Relaxed structures: P63mc BeO(11-20) on Cmc21 Si2N2O(010)

2 cells of BeO(11-20) on 1 of Si2N2O(010), with [1-100] along [001]; the film is strained by +4.1% and +1.6% in the plane and −1.0% along its normal. The learned potential PET-MAD placed the film on the substrate, for up to three pairs of terminations. DFT then relaxed up to 6 Å on each side of the interface, with the rest of the substrate held and the rest of the film rigid, and the same atoms of each slab alone.

The strained slab of P63mc BeO(11-20) alone (48 Be and 48 O atoms), relaxed in r2SCAN+rVV10:
96
Lattice="4.8488 0 0 0 8.8743 0 0 0 28" pbc="T T F"
O 4.739 0.16 6.751
O 3.257 2.378 6.751
O 4.739 4.597 6.751
O 3.257 6.816 6.751
Be 4.618 1.673 6.918
Be 3.379 3.891 6.918
Be 4.618 6.11 6.918
Be 3.379 8.328 6.918
O 2.366 0.113 7.985
Be 2.366 1.792 7.955
O 0.782 2.332 7.985
Be 0.781 4.01 7.955
O 2.366 4.55 7.985
Be 2.366 6.229 7.955
O 0.782 6.769 7.985
Be 0.782 8.448 7.954
O 4.794 0.111 9.354
Be 4.806 1.787 9.366
O 3.202 2.33 9.354
Be 3.191 4.005 9.366
O 4.794 4.549 9.354
Be 4.806 6.224 9.366
O 3.202 6.767 9.354
Be 3.191 8.442 9.366
O 2.364 0.113 10.674
Be 2.383 1.788 10.67
O 0.783 2.332 10.674
Be 0.764 4.007 10.67
O 2.364 4.55 10.674
Be 2.383 6.225 10.67
O 0.783 6.769 10.674
Be 0.764 8.444 10.67
O 4.79 0.112 12.002
Be 4.808 1.786 12.002
O 3.204 2.33 12.002
Be 3.191 4.004 12.002
O 4.79 4.549 12.002
Be 4.808 6.223 12.002
O 3.204 6.767 12.002
Be 3.191 8.442 12.002
O 2.366 0.112 13.332
Be 2.384 1.786 13.333
O 0.779 2.33 13.332
Be 0.767 4.004 13.333
O 2.366 4.549 13.332
Be 2.384 6.223 13.333
O 0.779 6.767 13.332
Be 0.767 8.442 13.333
O 4.79 0.112 14.663
Be 4.808 1.786 14.663
O 3.204 2.33 14.663
Be 3.191 4.004 14.663
O 4.79 4.549 14.663
Be 4.808 6.223 14.663
O 3.204 6.767 14.663
Be 3.191 8.442 14.663
O 2.366 0.112 15.994
Be 2.384 1.786 15.994
O 0.779 2.33 15.994
Be 0.767 4.004 15.994
O 2.366 4.549 15.994
Be 2.384 6.223 15.994
O 0.779 6.767 15.994
Be 0.767 8.442 15.994
O 4.79 0.112 17.324
Be 4.808 1.786 17.325
O 3.204 2.33 17.324
Be 3.191 4.004 17.325
O 4.79 4.549 17.324
Be 4.808 6.223 17.325
O 3.204 6.767 17.324
Be 3.191 8.442 17.325
O 2.37 0.111 18.642
Be 2.378 1.784 18.627
O 0.775 2.329 18.643
Be 0.768 4.002 18.628
O 2.37 4.548 18.642
Be 2.378 6.221 18.627
O 0.775 6.766 18.643
Be 0.768 8.439 18.628
O 4.789 0.116 20.007
Be 4.79 1.791 20.034
O 3.208 2.334 20.005
Be 3.206 4.01 20.031
O 4.789 4.553 20.007
Be 4.79 6.229 20.034
O 3.208 6.771 20.005
Be 3.206 8.447 20.031
Be 2.191 1.676 21.07
Be 0.956 3.894 21.07
Be 2.191 6.113 21.07
Be 0.956 8.331 21.07
O 2.317 0.162 21.242
O 0.829 2.381 21.243
O 2.317 4.599 21.242
O 0.829 6.818 21.243

The interface (48 Be, 28 N, 62 O and 28 Si atoms), relaxed in r2SCAN+rVV10:
166
Lattice="4.8488 0 0 0 8.8743 0 0 0 48" pbc="T T F"
O 2.941 0.002 6.763
N 0.738 1.727 7.306
N 0.739 7.149 7.307
Si 2.283 1.341 7.436
Si 2.285 7.535 7.433
N 3.2 1.956 8.68
N 3.2 6.92 8.678
Si 0.031 1.547 8.814
Si 0.031 7.331 8.814
O 0.117 0.002 9.374
O 2.716 4.438 9.567
Si 2.417 2.892 9.92
Si 2.416 5.984 9.921
N 0.75 2.534 10.048
N 0.75 6.344 10.048
N 3.174 2.513 11.418
N 3.175 6.363 11.417
Si 0 2.872 11.562
Si 0 6.002 11.563
O 0.246 4.437 11.919
O 2.679 0 12.303
Si 2.423 1.568 12.643
Si 2.423 7.306 12.643
N 0.749 1.93 12.791
N 0.749 6.944 12.791
N 3.174 1.93 14.156
N 3.174 6.944 14.156
Si 4.848 1.568 14.303
Si 4.848 7.306 14.303
O 0.255 0 14.644
O 2.679 4.437 15.048
Si 2.423 2.869 15.388
Si 2.423 6.005 15.388
N 0.749 2.507 15.536
N 0.749 6.367 15.536
N 3.174 2.507 16.901
N 3.174 6.367 16.901
Si 4.848 2.869 17.048
Si 4.848 6.005 17.048
O 0.255 4.437 17.389
O 2.679 0 17.792
Si 2.423 1.568 18.133
Si 2.423 7.306 18.133
N 0.749 1.93 18.28
N 0.749 6.944 18.28
N 3.174 1.93 19.645
N 3.174 6.944 19.645
Si 4.848 1.568 19.793
Si 4.848 7.306 19.793
O 0.256 0 20.133
O 2.687 4.439 20.57
Si 2.432 2.863 20.889
Si 2.424 6.014 20.891
N 0.756 2.507 21.019
N 0.748 6.372 21.027
N 3.191 2.471 22.39
N 3.171 6.397 22.397
Si 0.003 2.878 22.52
Si 4.835 6.005 22.53
O 0.239 4.442 22.856
O 2.62 8.864 23.404
Si 2.459 1.596 23.692
Si 2.434 7.265 23.705
N 0.783 2.008 23.782
N 0.752 6.886 23.799
Si 4.802 1.666 25.21
N 3.193 2.038 25.165
N 3.174 6.811 25.177
Si 4.758 7.28 25.212
O 0.206 0.042 25.519
Be 2.506 1.7 26.643
O 0.703 2.353 26.591
Be 2.439 6.196 26.562
O 0.728 6.858 26.643
O 2.267 4.619 26.766
O 2.337 0.192 26.946
Be 0.928 3.953 26.898
Be 0.922 8.549 26.938
O 3.208 2.374 28.006
Be 3.168 4.045 27.957
O 4.779 4.567 27.972
Be 4.771 6.242 28.005
O 3.212 6.777 28.001
O 4.785 0.158 28.123
Be 4.752 1.798 28.082
Be 3.193 8.455 28.073
O 0.784 2.369 29.336
Be 2.392 6.235 29.332
O 0.782 6.783 29.33
O 2.373 0.129 29.44
Be 2.39 1.798 29.35
Be 0.779 4.042 29.377
O 2.37 4.567 29.368
Be 0.784 8.468 29.418
O 4.801 0.136 30.72
Be 4.811 1.81 30.7
O 3.216 2.355 30.684
Be 3.193 4.029 30.683
O 4.8 4.572 30.682
Be 4.813 6.247 30.684
O 3.217 6.782 30.685
Be 3.2 8.458 30.716
O 2.378 0.133 32.022
Be 2.396 1.808 32.022
O 0.791 2.352 32.022
Be 0.779 4.026 32.022
O 2.378 4.571 32.022
Be 2.396 6.245 32.022
O 0.791 6.789 32.022
Be 0.779 8.463 32.022
O 4.803 0.133 33.353
Be 4.82 1.808 33.353
O 3.216 2.352 33.353
Be 3.203 4.026 33.353
O 4.803 4.571 33.353
Be 4.82 6.245 33.353
O 3.216 6.789 33.353
Be 3.203 8.463 33.353
O 2.378 0.133 34.683
Be 2.396 1.808 34.684
O 0.791 2.352 34.683
Be 0.779 4.026 34.683
O 2.378 4.571 34.683
Be 2.396 6.245 34.684
O 0.791 6.789 34.683
Be 0.779 8.463 34.683
O 4.803 0.133 36.014
Be 4.82 1.808 36.014
O 3.216 2.352 36.014
Be 3.203 4.026 36.014
O 4.803 4.571 36.014
Be 4.82 6.245 36.014
O 3.216 6.789 36.014
Be 3.203 8.463 36.014
O 2.378 0.133 37.345
Be 2.396 1.808 37.345
O 0.791 2.352 37.345
Be 0.779 4.026 37.345
O 2.378 4.571 37.345
Be 2.396 6.245 37.345
O 0.791 6.789 37.345
Be 0.779 8.463 37.345
Be 4.814 1.806 38.648
Be 3.204 4.023 38.648
Be 4.814 6.243 38.648
Be 3.204 8.461 38.648
O 4.806 0.133 38.662
O 3.212 2.351 38.663
O 4.806 4.57 38.662
O 3.212 6.788 38.663
O 2.377 0.137 40.027
O 0.795 2.355 40.025
O 2.377 4.574 40.027
O 0.795 6.792 40.025
Be 2.377 1.813 40.054
Be 0.794 4.031 40.052
Be 2.377 6.25 40.054
Be 0.794 8.469 40.052
Be 4.628 1.698 41.09
Be 3.392 3.915 41.09
Be 4.628 6.135 41.09
Be 3.392 8.353 41.09
O 4.754 0.184 41.262
O 3.266 2.402 41.263
O 4.754 4.621 41.262
O 3.266 6.84 41.263
